Relaxed surfaces of La3Mn2N6 (I4/mmm)

Miller indices refer to the conventional cell with roughly a = 3.8 Å, c = 19.6 Å. A slab's termination, or an adsorbate's site, needn't be the most stable one. Unless it was free, the lattice is the bulk crystal's, which may come from another functional.

A (110) slab (12 La, 8 Mn and 24 N atoms), relaxed in r2SCAN:
44
Lattice="5.456 0 0 -2.728 10.0884 0 0 0 26.552" pbc="T T F"
N 0.839 1.518 8.027
N 1.875 8.558 8.028
La 2.727 0 8.993
La 2.773 3.746 9.318
La -0.045 6.341 9.317
Mn 0.19 2.135 9.367
N 0.042 3.956 9.396
N 2.684 6.129 9.398
Mn 2.535 7.95 9.367
N 4.035 1.652 10.145
N -1.307 8.434 10.137
N 1.36 1.724 10.646
N 1.37 8.362 10.65
N 2.778 3.921 11.84
N -0.048 6.165 11.84
La 0.001 0 11.869
Mn 2.759 2.048 11.93
Mn -0.027 8.038 11.933
La 0.037 3.655 11.984
La 2.693 6.431 11.984
N 4.229 1.753 13.162
N -1.501 8.333 13.159
N 1.501 1.753 13.39
N 1.227 8.333 13.393
Mn 0.031 2.048 14.622
La 2.765 3.655 14.568
La -0.035 6.431 14.568
Mn 2.701 8.038 14.619
La 2.729 0 14.683
N 0.05 3.921 14.712
N 2.68 6.165 14.712
N 4.088 1.724 15.906
N -1.358 8.362 15.902
N 1.307 1.652 16.407
N 1.421 8.434 16.415
Mn 2.918 2.135 17.185
La 0.045 3.746 17.234
N 2.77 3.956 17.156
N -0.044 6.129 17.154
La 2.683 6.341 17.235
Mn -0.193 7.95 17.185
La 5.455 0 17.559
N 3.567 1.518 18.525
N -0.853 8.558 18.524

A (110) slab (12 La, 8 Mn and 24 N atoms), relaxed in r2SCAN with the first 22 atoms held:
44
Lattice="5.456 0 0 -2.728 10.0884 0 0 0 25.188" pbc="T T F"
N 1.364 1.752 10.548
N 4.092 1.752 10.548
N -1.364 8.336 10.548
N 1.364 8.336 10.548
La 0 0 11.912
Mn 2.728 2.116 11.912
La 0 3.628 11.912
N 2.728 3.926 11.912
N 0 6.163 11.912
La 2.728 6.46 11.912
Mn 0 7.972 11.912
N 1.364 1.752 13.276
N 4.092 1.752 13.276
N -1.364 8.336 13.276
N 1.364 8.336 13.276
La 2.728 0 14.64
Mn 0 2.116 14.64
La 2.728 3.628 14.64
N 0 3.926 14.64
N 2.728 6.163 14.64
La 0 6.46 14.64
Mn 2.728 7.972 14.64
N 1.307 1.869 8.127
N 4.149 1.869 8.127
N -1.421 8.219 8.126
N 1.421 8.219 8.126
Mn 0 2.256 9.043
Mn 2.728 7.832 9.043
La 2.728 0 9.099
La 2.728 3.643 9.225
La 0 6.446 9.225
N 0 3.966 9.344
N 2.728 6.122 9.344
N 1.284 1.703 16.253
N 4.172 1.703 16.253
N -1.444 8.386 16.253
N 1.444 8.386 16.253
Mn 2.728 2.185 17.106
Mn 0 7.904 17.106
La 0 3.775 17.244
La 2.728 6.313 17.244
La 0 0 17.421
N 2.728 3.938 17.37
N 0 6.151 17.37

A (001) slab (6 La, 4 Mn and 12 N atoms), relaxed in r2SCAN:
22
Lattice="3.858 0 0 0 3.858 0 0 0 33.5799" pbc="T T F"
N 0 0 7.86
La 1.929 1.929 8.198
Mn 0 0 9.63
N 1.929 0 9.985
N 0 1.929 9.985
La 1.929 1.929 11.767
N 1.929 0 13.497
N 0 1.929 13.497
Mn 0 0 13.862
La 1.929 1.929 15.375
N 0 0 15.672
N 1.929 1.929 17.907
La 0 0 18.205
Mn 1.929 1.929 19.718
N 1.929 0 20.083
N 0 1.929 20.083
La 0 0 21.813
N 1.929 0 23.595
N 0 1.929 23.595
Mn 1.929 1.929 23.95
La 0 0 25.382
N 1.929 1.929 25.719

A (118) slab (18 La, 12 Mn and 36 N atoms), relaxed in r2SCAN:
66
Lattice="5.456 0 0 2.728 14.861 0 0 0 26.9608" pbc="T T F"
N 5.447 11.085 7.942
La 2.445 11.374 8.234
N 3.937 13.566 8.319
Mn 2.706 4.011 8.675
Mn 5.164 12.543 8.803
N 6.573 13.44 8.834
La 2.74 0.842 8.888
N 1.288 3.064 8.921
N 4.117 3.051 8.97
N 2.756 9.258 9.576
La 5.44 5.211 9.743
N 2.692 5.35 9.845
La 5.308 9.479 9.888
Mn 5.468 2.242 10.265
N 4.723 11.996 10.314
N 7.442 11.576 10.713
La 2.805 13.829 10.766
N 1.438 1.102 10.918
N 4.114 1.061 10.957
Mn 2.597 10.069 11.133
N 5.392 6.995 11.33
La 2.743 3.269 11.584
N 5.473 3.597 11.599
La 2.702 7.078 11.641
N 6.773 9.4 12.132
N 4.116 9.645 12.075
Mn 2.748 0.277 12.237
La 5.53 11.803 12.606
Mn 5.429 8.177 12.776
N 4.087 14 12.984
N 6.829 13.955 12.975
La 5.465 1.33 13.321
N 2.746 4.952 13.338
N 2.746 1.569 13.574
La 5.465 5.191 13.591
N 1.359 7.382 13.928
N 4.101 7.427 13.937
Mn 2.7 13.204 14.136
La 2.802 9.579 14.306
Mn 2.748 6.244 14.675
N 6.844 11.738 14.837
N 4.044 11.981 14.779
N 5.472 2.923 15.313
La 2.742 3.252 15.328
La 5.43 14.304 15.271
N 2.664 14.386 15.582
Mn 5.325 11.313 15.779
N 1.438 5.419 15.994
N 4.114 5.46 15.955
La 5.532 7.552 16.146
N 4.713 9.806 16.2
Mn 5.467 4.278 16.648
N 1.995 9.385 16.597
La 2.579 11.903 17.024
N 2.693 1.171 17.067
La 5.439 1.31 17.169
N 5.483 12.124 17.335
N 4.116 3.47 17.942
N 1.287 3.456 17.991
La 2.739 5.679 18.024
N 3.844 7.942 18.078
Mn 2.436 8.839 18.109
Mn 2.706 2.51 18.237
N 6.664 7.816 18.594
La 5.172 10.008 18.678
N 2.718 10.297 18.969

A (112) slab (12 La, 8 Mn and 24 N atoms, net moment 3.3 μB), relaxed in r2SCAN with the first 17 atoms held:
44
Lattice="5.456 0 0 0 10.4508 0 0 0 26.4805" pbc="T T F"
La 0 9.739 11.313
Mn 2.728 1.331 11.865
N 1.364 7.691 12.172
N 4.092 7.691 12.172
La 0 2.79 12.26
N 2.728 3.078 12.337
N 0 5.237 12.921
La 2.728 5.524 12.999
N 1.364 0.623 13.087
N 4.092 0.623 13.087
Mn 0 6.984 13.394
La 2.728 9.027 13.946
Mn 0 0.619 14.499
N 1.364 6.979 14.805
N 4.092 6.979 14.805
La 2.728 2.078 14.893
N 0 2.365 14.971
N 0.014 1.272 7.951
La 2.721 10.177 8.74
Mn 0.003 1.897 9.408
N 0.005 3.668 9.633
N 1.438 8.526 9.682
N 4.006 8.532 9.691
La 2.727 3.636 9.798
N 1.425 1.343 10.322
N 4.035 1.346 10.314
La 5.452 6.47 10.299
N 2.726 5.907 10.377
Mn 2.723 7.697 10.677
La 5.454 4.779 15.45
N 2.718 4.474 15.62
N 4.146 10.336 15.761
N 1.299 10.299 15.87
Mn 2.715 6.312 16.014
La 5.404 8.217 16.567
Mn 2.781 10.355 16.91
La 0.018 1.501 17.426
N 2.769 1.671 17.492
N 1.405 6.219 17.57
N 4.059 6.179 17.571
N 2.959 9.196 17.972
N 0.033 3.782 18.112
La 2.74 4.009 18.067
Mn 0.014 5.56 18.326
